Relaxed structures: R3m NiS(11-20) on Pbam PbZrO3(011)

5 cells of NiS(11-20) on 1 of PbZrO3(011), with [1-102] along [100]; the film is strained by +1.0% and −1.9% in the plane and +0.6% along its normal. The learned potential PET-MAD placed the film on the substrate, for up to three pairs of terminations. DFT then relaxed up to 6 Å on each side of the interface, with the rest of the substrate held and the rest of the film rigid, and the same atoms of each slab alone.

The interface (45 Ni, 72 O, 24 Pb, 45 S and 24 Zr atoms), relaxed in r2SCAN+rVV10:
210
Lattice="5.8805 0 0 0 14.369 0 0 0 50.4" pbc="T T F"
O 1.962 10.779 7.684
O 0.887 3.33 7.995
Pb 0.787 1.227 8.428
Pb 1.995 8.685 8.423
O 4.571 1.221 9.101
Zr 1.446 4.715 9.248
Zr 1.52 11.809 9.249
O 3.116 5.752 9.3
O 4.006 8.548 9.336
O 5.697 12.729 9.678
O 0.09 5.978 9.834
O 2.853 13.033 9.997
O 1.382 10.15 10.382
Zr 4.314 6.905 10.524
Zr 4.43 14.151 10.545
Pb 4.3 3.116 10.61
O 1.877 3.508 10.79
Pb 4.558 10.308 10.795
O 0.413 0.813 11.192
O 3.366 1.279 11.63
O 2.672 7.774 11.729
O 5.533 8.262 11.75
O 4.085 5.456 12.15
Zr 1.476 2.117 12.31
Zr 1.469 9.303 12.345
Pb 1.137 13.052 12.412
Pb 1.73 5.789 12.458
O 4.64 13.194 12.504
O 0.057 10.751 12.943
O 3.015 10.55 12.965
O 5.811 3.183 13.183
O 2.872 3.146 13.586
O 1.622 0.632 13.788
Pb 4.129 0.967 14.021
Zr 4.46 4.531 14.005
Pb 4.649 8.094 13.981
Zr 4.36 11.719 14
O 1.176 8.431 14.215
O 2.759 5.789 14.555
O 5.699 6.011 14.709
O 0.182 12.675 14.986
O 3.122 12.897 15.14
O 4.705 10.255 15.481
Pb 1.752 3.35 15.674
Zr 1.52 6.967 15.695
Pb 1.231 10.592 15.714
Zr 1.42 14.155 15.69
O 4.259 3.685 15.907
O 2.94 1.213 16.21
O 0 1.095 16.38
O 2.94 8.07 16.681
O 0 7.952 16.851
O 1.319 5.481 17.154
Pb 4.172 12.943 17.346
Zr 4.46 2.199 17.365
Pb 4.692 5.816 17.386
Zr 4.36 9.38 17.37
O 1.764 13.28 17.58
O 0.182 10.638 17.921
O 3.122 10.86 18.075
O 2.759 3.154 18.351
O 5.699 3.377 18.506
O 4.116 0.735 18.846
Pb 1.189 8.198 19.04
Pb 1.709 1.071 19.08
Zr 1.52 4.634 19.056
Zr 1.42 11.816 19.061
O 4.562 8.533 19.272
O 0 6.062 19.575
O 2.94 5.944 19.745
O 0 12.919 20.046
O 2.94 12.801 20.216
O 1.622 10.33 20.519
Pb 4.649 3.423 20.712
Zr 4.36 7.048 20.731
Zr 4.46 14.229 20.736
Pb 4.129 10.665 20.752
O 1.176 3.759 20.945
O 2.759 1.118 21.286
O 5.699 1.34 21.44
O 0.182 8.003 21.717
O 3.122 8.225 21.871
O 4.705 5.584 22.211
Zr 1.52 2.295 22.426
Pb 1.231 5.92 22.445
Zr 1.42 9.483 22.421
Pb 1.752 13.047 22.405
O 4.331 13.341 22.609
O 3.009 10.826 22.894
O 0.046 10.778 23.227
O 2.902 3.448 23.45
O 5.858 3.261 23.561
O 1.305 0.799 23.852
Pb 4.091 8.293 24.047
Pb 4.784 0.969 24.078
Zr 4.407 4.7 24.075
Zr 4.418 11.875 24.125
O 1.725 8.44 24.257
O 0.296 5.795 24.672
O 2.638 12.851 24.77
O 3.189 6.13 24.94
O 5.615 13.119 25.238
Pb 1.325 3.688 25.64
O 3.983 10.484 25.667
Zr 1.65 0.001 25.795
Zr 1.4 7.154 25.869
Pb 1.527 11.066 25.96
O 4.64 3.856 26.083
O 3.213 1.152 26.372
O 0.163 1.368 26.406
O 5.589 8.057 26.53
O 2.712 8.257 27.019
Zr 4.464 2.325 27.319
O 1.591 5.568 27.312
Zr 4.382 9.362 27.322
O 1.512 13.024 27.267
Pb 3.92 5.907 27.459
Pb 5.199 13.11 27.715
O 5.591 10.912 27.89
O 2.972 3.34 28.348
Ni 1.293 4.208 28.702
S 0.461 2.346 29.439
S 3.033 11.046 29.551
Ni 2.613 1.972 29.664
S 5.606 5.265 29.678
S 4.88 8.329 29.831
Ni 5.119 10.613 29.774
S 2.278 14.244 29.885
Ni 3.888 12.899 30.23
Ni 0.738 7.059 30.271
S 2.599 5.855 31.199
S 3.719 2.763 31.349
S 1.68 8.597 31.404
S 0.301 11.444 31.374
S 5.079 14.275 31.401
Ni 5.851 1.978 31.602
Ni 4.799 4.717 31.657
Ni 3.724 7.733 31.715
Ni 2.463 10.608 31.656
Ni 1.304 13.485 31.733
S 0.565 3.693 32.865
Ni 2.713 4.159 32.855
S 5.337 6.548 32.891
S 2.995 12.332 32.933
S 1.802 0.841 33.007
Ni 3.99 1.208 32.982
Ni 1.688 6.973 32.97
S 4.222 9.448 33.004
Ni 0.522 9.842 32.988
Ni 5.213 12.701 33.018
Ni 0.145 1.963 34.185
Ni 4.816 4.811 34.157
Ni 3.698 7.687 34.223
Ni 2.527 10.573 34.195
Ni 1.329 13.455 34.237
S 2.775 5.62 34.54
S 3.954 2.761 34.563
S 1.601 8.493 34.566
S 0.459 11.388 34.588
S 5.111 14.258 34.579
S 1.014 2.752 36.103
S 5.718 5.626 36.103
S 4.542 8.499 36.103
S 3.366 11.373 36.103
S 2.19 14.247 36.103
Ni 3.087 1.95 36.452
Ni 1.911 4.824 36.452
Ni 0.735 7.698 36.452
Ni 5.44 10.571 36.452
Ni 4.263 13.445 36.452
S 4.753 0.847 37.711
Ni 1.087 1.196 37.712
S 3.577 3.721 37.711
Ni 5.791 4.069 37.712
S 2.401 6.595 37.711
Ni 4.615 6.943 37.712
S 1.224 9.469 37.711
Ni 3.439 9.817 37.712
S 0.048 12.342 37.711
Ni 2.263 12.691 37.712
Ni 3.107 1.928 38.948
Ni 1.931 4.802 38.948
Ni 0.754 7.676 38.948
Ni 5.459 10.55 38.948
Ni 4.283 13.424 38.948
S 0.954 2.803 39.293
S 5.658 5.677 39.293
S 4.482 8.551 39.293
S 3.306 11.425 39.293
S 2.13 14.298 39.293
S 3.959 2.33 40.962
S 2.783 5.204 40.962
S 1.607 8.078 40.962
S 0.431 10.952 40.962
S 5.135 13.825 40.962
Ni 0.149 2.627 41.317
Ni 4.853 5.501 41.317
Ni 3.677 8.374 41.317
Ni 2.501 11.248 41.317
Ni 1.325 14.122 41.317
Ni 3.52 0.497 41.941
Ni 2.344 3.371 41.941
Ni 1.168 6.245 41.941
Ni 5.872 9.119 41.941
Ni 4.696 11.993 41.941
S 1.59 1.429 42.712
S 0.413 4.303 42.712
S 5.118 7.177 42.712
S 3.942 10.051 42.712
S 2.766 12.924 42.712

The strained slab of R3m NiS(11-20) alone (45 Ni and 45 S atoms), relaxed in r2SCAN+rVV10:
90
Lattice="5.8805 0 0 0 14.369 0 0 0 26.88" pbc="T T F"
S 1.102 1.974 6.853
S 3.611 10.62 6.896
S 0.153 4.847 6.998
S 4.855 7.687 6.981
S 2.4 13.492 6.958
Ni 2.971 1.141 7.462
Ni 5.469 9.676 7.495
Ni 1.82 3.72 7.781
Ni 4.092 12.463 7.928
Ni 0.687 6.691 7.959
S 4.745 0.141 8.264
S 1.325 8.742 8.368
S 0.211 11.549 8.442
S 2.659 5.694 8.492
S 3.842 2.817 8.627
Ni 0.409 1.593 8.938
Ni 2.829 10.213 8.92
Ni 5.124 4.545 8.991
Ni 4.064 7.316 8.997
Ni 1.631 13.101 8.976
S 3.206 11.995 10.147
S 1.953 0.525 10.159
Ni 4.102 1.096 10.162
S 0.831 3.382 10.17
Ni 2.932 3.994 10.242
S 5.587 6.277 10.246
S 4.353 9.14 10.167
Ni 0.591 9.731 10.203
Ni 1.864 6.625 10.316
Ni 5.362 12.319 10.339
Ni 0.319 1.658 11.44
Ni 2.689 10.283 11.436
Ni 5.037 4.535 11.462
Ni 3.85 7.478 11.471
Ni 1.46 13.243 11.472
S 5.194 13.968 11.716
S 4.128 2.493 11.829
S 1.727 8.242 11.752
S 3.007 5.398 11.872
S 0.668 11.131 11.866
S 1.172 2.505 13.349
S 5.877 5.379 13.349
S 4.701 8.252 13.349
S 3.525 11.126 13.349
S 2.348 14 13.349
Ni 3.246 1.703 13.698
Ni 2.07 4.577 13.698
Ni 0.894 7.45 13.698
Ni 5.598 10.324 13.698
Ni 4.422 13.198 13.698
S 4.912 0.6 14.957
Ni 1.246 0.949 14.958
S 3.735 3.474 14.957
Ni 0.069 3.822 14.958
S 2.559 6.348 14.957
Ni 4.774 6.696 14.958
S 1.383 9.222 14.957
Ni 3.598 9.57 14.958
S 0.207 12.095 14.957
Ni 2.422 12.444 14.958
Ni 3.265 1.681 16.194
Ni 2.089 4.555 16.194
Ni 0.913 7.429 16.194
Ni 5.618 10.303 16.194
Ni 4.441 13.177 16.194
S 1.113 2.556 16.539
S 5.817 5.43 16.539
S 4.641 8.304 16.539
S 3.465 11.178 16.539
S 2.289 14.051 16.539
S 4.118 2.083 18.208
S 2.942 4.957 18.208
S 1.766 7.831 18.208
S 0.59 10.704 18.208
S 5.294 13.578 18.208
Ni 0.308 2.38 18.563
Ni 5.012 5.254 18.563
Ni 3.836 8.127 18.563
Ni 2.66 11.001 18.563
Ni 1.484 13.875 18.563
Ni 3.679 0.251 19.187
Ni 2.503 3.124 19.187
Ni 1.327 5.998 19.187
Ni 0.151 8.872 19.187
Ni 4.855 11.746 19.187
S 1.748 1.182 19.957
S 0.572 4.056 19.957
S 5.277 6.93 19.957
S 4.101 9.804 19.957
S 2.925 12.677 19.957

The interface (45 Ni, 72 O, 24 Pb, 45 S and 24 Zr atoms), relaxed in r2SCAN+rVV10:
210
Lattice="5.8805 0 0 0 14.369 0 0 0 50.4" pbc="T T F"
O 1.962 10.779 7.58
O 0.887 3.33 7.891
Pb 0.787 1.227 8.324
Pb 1.995 8.685 8.319
O 4.571 1.221 8.997
Zr 1.446 4.715 9.144
Zr 1.52 11.809 9.145
O 3.116 5.752 9.196
O 4.006 8.548 9.232
O 5.697 12.729 9.574
O 0.09 5.978 9.729
O 2.853 13.033 9.893
O 1.382 10.15 10.277
Zr 4.314 6.905 10.42
Zr 4.43 14.151 10.441
Pb 4.3 3.116 10.506
O 1.877 3.508 10.686
Pb 4.558 10.308 10.691
O 0.413 0.813 11.088
O 3.366 1.279 11.526
O 2.672 7.774 11.625
O 5.533 8.262 11.646
O 4.085 5.456 12.046
Zr 1.476 2.117 12.206
Zr 1.469 9.303 12.241
Pb 1.137 13.052 12.308
Pb 1.73 5.789 12.354
O 4.64 13.194 12.4
O 0.057 10.751 12.838
O 3.015 10.55 12.861
O 5.811 3.183 13.079
O 2.872 3.146 13.482
O 1.622 0.632 13.684
Pb 4.129 0.967 13.917
Zr 4.46 4.531 13.901
Pb 4.649 8.094 13.877
Zr 4.36 11.719 13.896
O 1.176 8.431 14.111
O 2.759 5.789 14.451
O 5.699 6.011 14.605
O 0.182 12.675 14.882
O 3.122 12.897 15.036
O 4.705 10.255 15.377
Pb 1.752 3.35 15.57
Zr 1.52 6.967 15.591
Pb 1.231 10.592 15.61
Zr 1.42 14.155 15.586
O 4.259 3.685 15.803
O 2.94 1.213 16.106
O 0 1.095 16.276
O 2.94 8.07 16.577
O 0 7.952 16.747
O 1.319 5.481 17.05
Pb 4.172 12.943 17.242
Zr 4.46 2.199 17.261
Pb 4.692 5.816 17.282
Zr 4.36 9.38 17.266
O 1.764 13.28 17.476
O 0.182 10.638 17.816
O 3.122 10.86 17.971
O 2.759 3.154 18.247
O 5.699 3.377 18.402
O 4.116 0.735 18.742
Pb 1.189 8.198 18.936
Pb 1.709 1.071 18.976
Zr 1.52 4.634 18.952
Zr 1.42 11.816 18.957
O 4.562 8.533 19.168
O 0 6.062 19.471
O 2.94 5.944 19.641
O 0 12.919 19.942
O 2.94 12.801 20.112
O 1.622 10.33 20.415
Pb 4.649 3.423 20.608
Zr 4.36 7.048 20.627
Pb 4.129 10.665 20.647
Zr 4.46 14.229 20.632
O 1.176 3.759 20.841
O 2.759 1.118 21.182
O 5.699 1.34 21.336
O 0.182 8.003 21.613
O 3.122 8.225 21.767
O 4.705 5.584 22.107
Zr 1.52 2.295 22.322
Pb 1.231 5.92 22.341
Zr 1.42 9.483 22.317
Pb 1.752 13.047 22.301
O 4.278 13.392 22.517
O 2.99 10.882 22.802
O 0.062 10.838 23.093
O 5.795 3.238 23.401
O 2.844 3.465 23.392
O 1.263 0.853 23.837
Pb 4.127 8.23 23.884
Pb 4.758 1.048 23.994
Zr 4.397 4.696 23.984
Zr 4.436 11.92 23.965
O 1.775 8.552 24.133
O 0.298 5.781 24.541
O 3.204 6.241 24.565
O 2.631 12.864 24.754
O 5.621 13.173 25.027
Pb 1.277 3.686 25.608
Zr 1.491 7.135 25.697
O 4.103 10.674 25.703
Pb 1.624 11.054 25.742
Zr 1.499 14.356 25.78
O 4.547 3.847 26.011
O 2.97 1.218 26.472
O 0.004 1.29 26.486
O 5.756 8.086 26.457
O 2.815 8.221 26.83
O 1.848 5.532 26.882
Zr 4.434 9.299 27.136
O 1.278 12.908 27.191
Zr 4.313 2.31 27.342
Pb 4.926 12.818 27.415
Pb 3.907 5.639 27.648
O 5.23 10.632 28.372
O 3.363 3.587 28.584
S 0.359 3.564 29.481
S 4.835 0.728 29.669
S 2.467 9.264 29.689
S 1.278 6.372 29.786
S 3.334 12.21 29.986
Ni 2.309 4.347 30.084
Ni 4.482 10.316 30.134
Ni 0.872 1.631 30.272
Ni 3.29 7.309 30.334
Ni 5.457 13.066 30.393
S 5.025 8.426 31.091
S 1.334 14.134 31.245
Ni 0.139 4.97 31.28
S 3.852 5.467 31.299
S 2.531 2.541 31.414
Ni 2.372 10.721 31.441
S 0.182 11.236 31.444
Ni 4.614 2.012 31.547
Ni 1.21 7.844 31.482
Ni 3.437 13.627 31.642
Ni 4.379 9.933 32.622
Ni 1.953 4.212 32.702
Ni 0.734 1.306 32.758
Ni 3.064 6.981 32.812
Ni 5.404 12.816 32.865
S 5.73 3.37 32.958
S 1.013 6.231 33.001
S 2.27 9.098 33.028
S 4.564 0.483 33.126
S 3.375 11.957 33.076
S 1.63 0.483 34.607
S 2.795 3.364 34.603
S 3.974 6.221 34.63
S 5.174 9.1 34.567
S 0.449 11.976 34.647
Ni 3.712 1.281 34.955
Ni 4.888 4.155 34.955
Ni 0.183 7.029 34.955
Ni 1.359 9.903 34.955
Ni 2.536 12.777 34.955
Ni 1.711 2.036 36.214
S 5.377 2.384 36.213
Ni 2.887 4.91 36.214
S 0.673 5.258 36.213
Ni 4.063 7.783 36.214
S 1.849 8.132 36.213
Ni 5.239 10.657 36.214
S 3.025 11.006 36.213
Ni 0.535 13.531 36.214
S 4.201 13.879 36.213
Ni 3.714 1.281 37.474
Ni 4.89 4.155 37.474
Ni 0.186 7.029 37.474
Ni 1.362 9.902 37.474
Ni 2.538 12.776 37.474
S 1.637 0.479 37.821
S 2.813 3.353 37.821
S 3.989 6.226 37.821
S 5.165 9.1 37.821
S 0.461 11.974 37.821
S 4.57 0.549 39.397
S 5.746 3.423 39.397
S 1.042 6.296 39.397
S 2.218 9.17 39.397
S 3.394 12.044 39.397
Ni 0.716 1.289 39.612
Ni 1.892 4.163 39.612
Ni 3.068 7.036 39.612
Ni 4.245 9.91 39.612
Ni 5.421 12.784 39.612
Ni 4.795 2.193 40.951
Ni 0.091 5.067 40.951
Ni 1.267 7.94 40.951
Ni 2.443 10.814 40.951
Ni 3.619 13.688 40.951
S 1.664 0.148 41.257
S 2.84 3.022 41.257
S 4.016 5.895 41.257
S 5.193 8.769 41.257
S 0.488 11.643 41.257
Ni 1.147 2.035 42.124
Ni 2.323 4.909 42.124
Ni 3.499 7.783 42.124
Ni 4.675 10.657 42.124
Ni 5.851 13.531 42.124
S 5.183 1.101 42.847
S 0.479 3.975 42.847
S 1.655 6.848 42.847
S 2.831 9.722 42.847
S 4.007 12.596 42.847

The strained slab of R3m NiS(11-20) alone (45 Ni and 45 S atoms), relaxed in r2SCAN+rVV10:
90
Lattice="5.8805 0 0 0 14.369 0 0 0 26.88" pbc="T T F"
S 5.064 0.969 6.829
S 0.36 3.843 6.828
S 1.535 6.716 6.83
S 2.712 9.59 6.829
S 3.888 12.464 6.829
Ni 1.053 1.897 7.501
Ni 2.23 4.771 7.5
Ni 3.405 7.644 7.501
Ni 4.582 10.518 7.5
Ni 5.757 13.392 7.5
S 1.578 0.01 8.397
S 2.754 2.884 8.396
S 3.93 5.758 8.398
S 5.106 8.632 8.396
S 0.402 11.506 8.397
Ni 4.745 2.114 8.718
Ni 0.042 4.989 8.717
Ni 1.217 7.861 8.719
Ni 2.394 10.736 8.718
Ni 3.57 13.609 8.718
Ni 0.713 1.267 10.019
Ni 1.89 4.141 10.019
Ni 3.066 7.015 10.019
Ni 4.242 9.888 10.019
Ni 5.418 12.763 10.019
S 4.553 0.466 10.258
S 5.729 3.34 10.257
S 1.025 6.214 10.258
S 2.2 9.088 10.258
S 3.377 11.961 10.258
S 1.613 0.415 11.832
S 2.789 3.289 11.831
S 3.966 6.163 11.832
S 5.142 9.036 11.832
S 0.437 11.91 11.832
Ni 3.689 1.213 12.18
Ni 4.865 4.087 12.18
Ni 0.161 6.961 12.18
Ni 1.337 9.835 12.18
Ni 2.513 12.709 12.18
Ni 1.689 1.968 13.439
S 5.355 2.316 13.438
Ni 2.865 4.841 13.439
S 0.65 5.19 13.438
Ni 4.041 7.715 13.439
S 1.826 8.064 13.438
Ni 5.217 10.589 13.439
S 3.002 10.938 13.438
Ni 0.513 13.463 13.439
S 4.179 13.811 13.438
Ni 3.692 1.213 14.699
Ni 4.868 4.087 14.699
Ni 0.164 6.961 14.699
Ni 1.34 9.834 14.699
Ni 2.516 12.708 14.699
S 1.615 0.411 15.045
S 2.791 3.284 15.045
S 3.967 6.158 15.045
S 5.143 9.032 15.045
S 0.439 11.906 15.045
S 4.548 0.481 16.622
S 5.724 3.355 16.622
S 1.019 6.228 16.622
S 2.196 9.102 16.622
S 3.372 11.976 16.622
Ni 0.694 1.221 16.836
Ni 1.87 4.095 16.836
Ni 3.046 6.968 16.836
Ni 4.222 9.842 16.836
Ni 5.398 12.716 16.836
Ni 4.773 2.125 18.176
Ni 0.069 4.999 18.176
Ni 1.245 7.872 18.176
Ni 2.421 10.746 18.176
Ni 3.597 13.62 18.176
S 1.642 0.08 18.481
S 2.818 2.954 18.481
S 3.994 5.827 18.481
S 5.17 8.701 18.481
S 0.466 11.575 18.481
Ni 1.124 1.967 19.349
Ni 2.3 4.841 19.349
Ni 3.476 7.715 19.349
Ni 4.652 10.589 19.349
Ni 5.829 13.463 19.349
S 5.161 1.033 20.072
S 0.457 3.906 20.072
S 1.633 6.78 20.072
S 2.809 9.654 20.072
S 3.985 12.528 20.072

The interface (45 Ni, 72 O, 24 Pb, 45 S and 24 Zr atoms), relaxed in r2SCAN+rVV10:
210
Lattice="5.8805 0 0 0 14.369 0 0 0 50.4" pbc="T T F"
O 1.962 10.779 7.695
O 0.887 3.33 8.006
Pb 0.787 1.227 8.439
Pb 1.995 8.685 8.434
O 4.571 1.221 9.111
Zr 1.446 4.715 9.259
O 3.116 5.752 9.311
O 4.006 8.548 9.347
Zr 1.52 11.809 9.26
O 5.697 12.729 9.688
O 0.09 5.978 9.844
O 2.853 13.033 10.008
O 1.382 10.15 10.392
Zr 4.314 6.905 10.535
Pb 4.3 3.116 10.62
Zr 4.43 14.151 10.555
O 1.877 3.508 10.8
Pb 4.558 10.308 10.805
O 0.413 0.813 11.202
O 3.366 1.279 11.641
O 2.672 7.774 11.74
O 5.533 8.262 11.761
O 4.085 5.456 12.161
Zr 1.476 2.117 12.321
Zr 1.469 9.303 12.356
Pb 1.137 13.052 12.423
Pb 1.73 5.789 12.469
O 4.64 13.194 12.514
O 3.015 10.55 12.975
O 0.057 10.751 12.953
O 5.811 3.183 13.194
O 2.872 3.146 13.597
O 1.622 0.632 13.799
Pb 4.129 0.967 14.032
Zr 4.46 4.531 14.016
Pb 4.649 8.094 13.992
Zr 4.36 11.719 14.011
O 1.176 8.431 14.225
O 2.759 5.789 14.566
O 5.699 6.011 14.72
O 0.182 12.675 14.997
O 3.122 12.897 15.151
O 4.705 10.255 15.492
Pb 1.752 3.35 15.685
Zr 1.52 6.967 15.706
Pb 1.231 10.592 15.725
Zr 1.42 14.155 15.701
O 4.259 3.685 15.918
O 2.94 1.213 16.22
O 0 1.095 16.39
O 2.94 8.07 16.692
O 0 7.952 16.862
O 1.319 5.481 17.164
Zr 4.46 2.199 17.376
Pb 4.692 5.816 17.397
Zr 4.36 9.38 17.381
Pb 4.172 12.943 17.357
O 1.764 13.28 17.591
O 0.182 10.638 17.931
O 3.122 10.86 18.085
O 2.759 3.154 18.362
O 5.699 3.377 18.516
O 4.116 0.735 18.857
Pb 1.709 1.071 19.09
Zr 1.52 4.634 19.067
Pb 1.189 8.198 19.051
Zr 1.42 11.816 19.071
O 4.562 8.533 19.283
O 0 6.062 19.586
O 2.94 5.944 19.756
O 0 12.919 20.057
O 2.94 12.801 20.227
O 1.622 10.33 20.53
Pb 4.649 3.423 20.722
Zr 4.36 7.048 20.741
Zr 4.46 14.229 20.746
Pb 4.129 10.665 20.762
O 1.176 3.759 20.956
O 2.759 1.118 21.296
O 5.699 1.34 21.451
O 0.182 8.003 21.727
O 3.122 8.225 21.882
O 4.705 5.584 22.222
Zr 1.52 2.295 22.437
Zr 1.42 9.483 22.432
Pb 1.752 13.047 22.416
Pb 1.231 5.92 22.456
O 4.299 13.351 22.623
O 3.021 10.821 22.939
O 0.066 10.806 23.271
O 5.836 3.264 23.537
O 2.844 3.481 23.492
O 1.274 0.809 23.868
Pb 4.751 0.969 24.073
Zr 4.406 4.677 24.065
Pb 4.083 8.266 24.06
Zr 4.429 11.901 24.145
O 1.748 8.467 24.233
O 0.298 5.79 24.69
O 3.25 6.193 24.844
O 2.592 12.835 24.788
O 5.563 13.23 25.17
Pb 1.323 3.751 25.696
Zr 1.524 14.326 25.805
Zr 1.424 7.169 25.863
O 4.055 10.705 25.902
Pb 1.606 11.021 25.925
O 4.505 3.814 26.078
O 3.032 1.16 26.467
O 0.086 1.345 26.466
O 5.734 8.178 26.637
O 2.879 8.23 26.884
O 1.763 5.598 27.111
O 1.361 12.933 27.245
Zr 4.383 2.25 27.307
Pb 3.973 5.887 27.388
Zr 4.439 9.397 27.407
Pb 5.101 12.95 27.858
O 5.597 10.817 28.323
O 3.504 3.3 28.82
S 2.554 10.253 29.529
S 0.152 1.513 29.613
S 4.369 7.902 29.794
Ni 0.425 10.31 29.992
S 5.287 4.958 30.146
S 1.929 13.385 30.075
Ni 3.1 4.613 30.166
Ni 4.03 2.175 30.292
Ni 2.301 8.231 30.386
Ni 5.738 13.816 30.538
Ni 0.432 3.242 31.046
Ni 5.81 6.78 31.109
Ni 3.003 11.767 31.054
Ni 2.015 0.874 31.207
Ni 4.341 9.644 31.171
S 2.071 6.272 31.272
S 5.172 11.854 31.367
S 4.102 0.53 31.582
S 2.5 3.109 31.616
S 0.537 8.923 31.647
S 1.141 0.184 33.142
S 5.689 3.028 33.095
S 4.744 5.948 33.101
S 3.517 8.828 33.124
S 2.248 11.615 33.063
Ni 2.625 6.755 33.414
Ni 0.162 12.488 33.407
Ni 4.887 1.03 33.531
Ni 3.647 3.883 33.457
Ni 1.392 9.618 33.526
Ni 1.014 1.765 34.741
Ni 5.725 4.614 34.671
S 2.047 5 34.654
Ni 4.568 7.493 34.719
S 0.896 7.84 34.731
Ni 3.383 10.393 34.727
S 5.584 10.742 34.702
Ni 2.185 13.218 34.672
S 4.395 13.576 34.685
S 3.21 2.11 34.761
Ni 4.894 0.995 35.969
Ni 3.718 3.869 35.969
Ni 2.542 6.743 35.969
Ni 1.365 9.617 35.969
Ni 0.189 12.491 35.969
S 1.091 0.193 36.316
S 5.795 3.067 36.316
S 4.619 5.941 36.316
S 3.443 8.815 36.316
S 2.267 11.688 36.316
S 4.03 0.194 37.866
S 2.854 3.068 37.866
S 1.678 5.942 37.866
S 0.502 8.815 37.866
S 5.206 11.689 37.866
Ni 1.956 1.024 38.216
Ni 0.779 3.897 38.216
Ni 5.484 6.771 38.216
Ni 4.308 9.645 38.216
Ni 3.132 12.519 38.216
S 0.255 2.171 39.444
S 4.959 5.044 39.444
S 3.783 7.918 39.444
S 2.607 10.792 39.444
S 1.431 13.666 39.444
Ni 3.987 1.654 39.485
Ni 2.811 4.528 39.485
Ni 1.635 7.402 39.485
Ni 0.459 10.275 39.485
Ni 5.163 13.149 39.485
Ni 1.764 1.088 40.723
Ni 0.588 3.962 40.723
Ni 5.293 6.836 40.723
Ni 4.117 9.71 40.723
Ni 2.941 12.584 40.723
S 3.07 2.808 41.169
S 1.894 5.682 41.169
S 0.718 8.555 41.169
S 5.423 11.429 41.169
S 4.247 14.303 41.169
Ni 4.899 1.844 42.063
Ni 3.723 4.717 42.063
Ni 2.547 7.591 42.063
Ni 1.371 10.465 42.063
Ni 0.195 13.339 42.063
S 0.833 0.882 42.726
S 5.538 3.756 42.726
S 4.362 6.63 42.726
S 3.186 9.504 42.726
S 2.009 12.377 42.726

The strained slab of R3m NiS(11-20) alone (45 Ni and 45 S atoms), relaxed in r2SCAN+rVV10:
90
Lattice="5.8805 0 0 0 14.369 0 0 0 26.88" pbc="T T F"
S 0.336 1.453 6.861
S 2.688 10.073 6.904
S 3.957 7.239 6.981
S 5.461 4.504 7.181
S 1.786 13.059 7.199
Ni 4.43 2.569 7.742
Ni 2.038 8.132 7.709
Ni 5.588 13.898 7.73
Ni 3.373 5.233 7.789
Ni 0.852 11.087 7.753
Ni 1.809 0.557 8.347
Ni 4.179 8.979 8.344
Ni 0.798 2.975 8.386
Ni 5.489 6.359 8.362
Ni 3.081 11.64 8.406
S 3.978 0.695 8.685
S 0.407 9.208 8.731
S 2.799 3.469 8.797
S 1.721 6.32 8.776
S 5.116 12.111 8.777
S 1.1 0.142 10.391
S 5.846 2.996 10.414
S 4.685 5.925 10.406
S 3.457 8.768 10.409
S 2.289 11.607 10.415
Ni 4.847 1.044 10.751
Ni 3.698 3.919 10.76
Ni 2.527 6.791 10.78
Ni 1.307 9.64 10.754
Ni 0.146 12.524 10.764
Ni 1.012 1.737 11.99
S 3.202 2.131 11.984
Ni 5.724 4.62 11.978
S 2.032 5.001 11.984
Ni 4.541 7.499 12.001
S 0.848 7.873 12.008
Ni 3.348 10.368 11.992
S 5.538 10.746 11.99
Ni 2.18 13.231 11.972
S 4.366 13.628 11.972
Ni 4.869 1.006 13.257
Ni 3.693 3.88 13.257
Ni 2.517 6.753 13.257
Ni 1.34 9.627 13.257
Ni 0.164 12.501 13.257
S 1.065 0.203 13.603
S 5.77 3.077 13.603
S 4.594 5.951 13.603
S 3.418 8.825 13.603
S 2.242 11.699 13.603
S 4.005 0.204 15.153
S 2.829 3.078 15.153
S 1.653 5.952 15.153
S 0.477 8.826 15.153
S 5.181 11.699 15.153
Ni 1.93 1.034 15.503
Ni 0.754 3.908 15.503
Ni 5.459 6.782 15.503
Ni 4.283 9.655 15.503
Ni 3.107 12.529 15.503
S 0.23 2.181 16.731
S 4.934 5.055 16.731
S 3.758 7.928 16.731
S 2.582 10.802 16.731
S 1.406 13.676 16.731
Ni 3.962 1.664 16.772
Ni 2.786 4.538 16.772
Ni 1.61 7.412 16.772
Ni 0.434 10.286 16.772
Ni 5.138 13.16 16.772
Ni 1.739 1.099 18.01
Ni 0.563 3.973 18.01
Ni 5.268 6.846 18.01
Ni 4.092 9.72 18.01
Ni 2.916 12.594 18.01
S 3.045 2.818 18.456
S 1.869 5.692 18.456
S 0.693 8.566 18.456
S 5.397 11.44 18.456
S 4.221 14.313 18.456
Ni 4.874 1.854 19.35
Ni 3.698 4.728 19.35
Ni 2.522 7.601 19.35
Ni 1.346 10.475 19.35
Ni 0.17 13.349 19.35
S 0.808 0.892 20.013
S 5.513 3.766 20.013
S 4.337 6.64 20.013
S 3.16 9.514 20.013
S 1.984 12.388 20.013
